Relaxed crystal structures

MgTi2N2Cl4 (C2/m), relaxed in r2SCAN+rVV10:
{"group": "C2/m", "cell": {"a": 13.009, "b": 3.548, "c": 7.931, "beta": 87.64}, "sites": [["Mg", "2a", 0, 0, 0], ["Ti", "4i", 0.7204, 0, 0.3751], ["N", "4i", 0.8155, 0, 0.5472], ["Cl", "4i", 0.5507, 0, 0.1986], ["Cl", "4i", 0.822, 0, 0.1323]]}

Ti2N2BrCl (Pc), relaxed in r2SCAN+rVV10:
{"group": "Pc", "cell": {"a": 5.338, "b": 8.432, "c": 5.89, "beta": 90.22}, "sites": [["Ti", "2a", 0.2815, 0.0886, 0.41], ["Ti", "2a", 0.7802, 0.9066, 0.5894], ["N", "2a", 0.6246, 0.0378, 0.3661], ["N", "2a", 0.125, 0.9547, 0.6282], ["Br", "2a", 0.2035, 0.3513, 0.5188], ["Cl", "2a", 0.7014, 0.6572, 0.5068]]}

TiNBr (Pca21), relaxed in HSE06+D3:
{"group": "Pca2_1", "cell": {"a": 5.842, "b": 8.565, "c": 5.294}, "sites": [["Ti", "4a", 0.4103, 0.0893, 0.2815], ["N", "4a", 0.3696, 0.0413, 0.6261], ["Br", "4a", 0.5103, 0.3473, 0.1941]]}
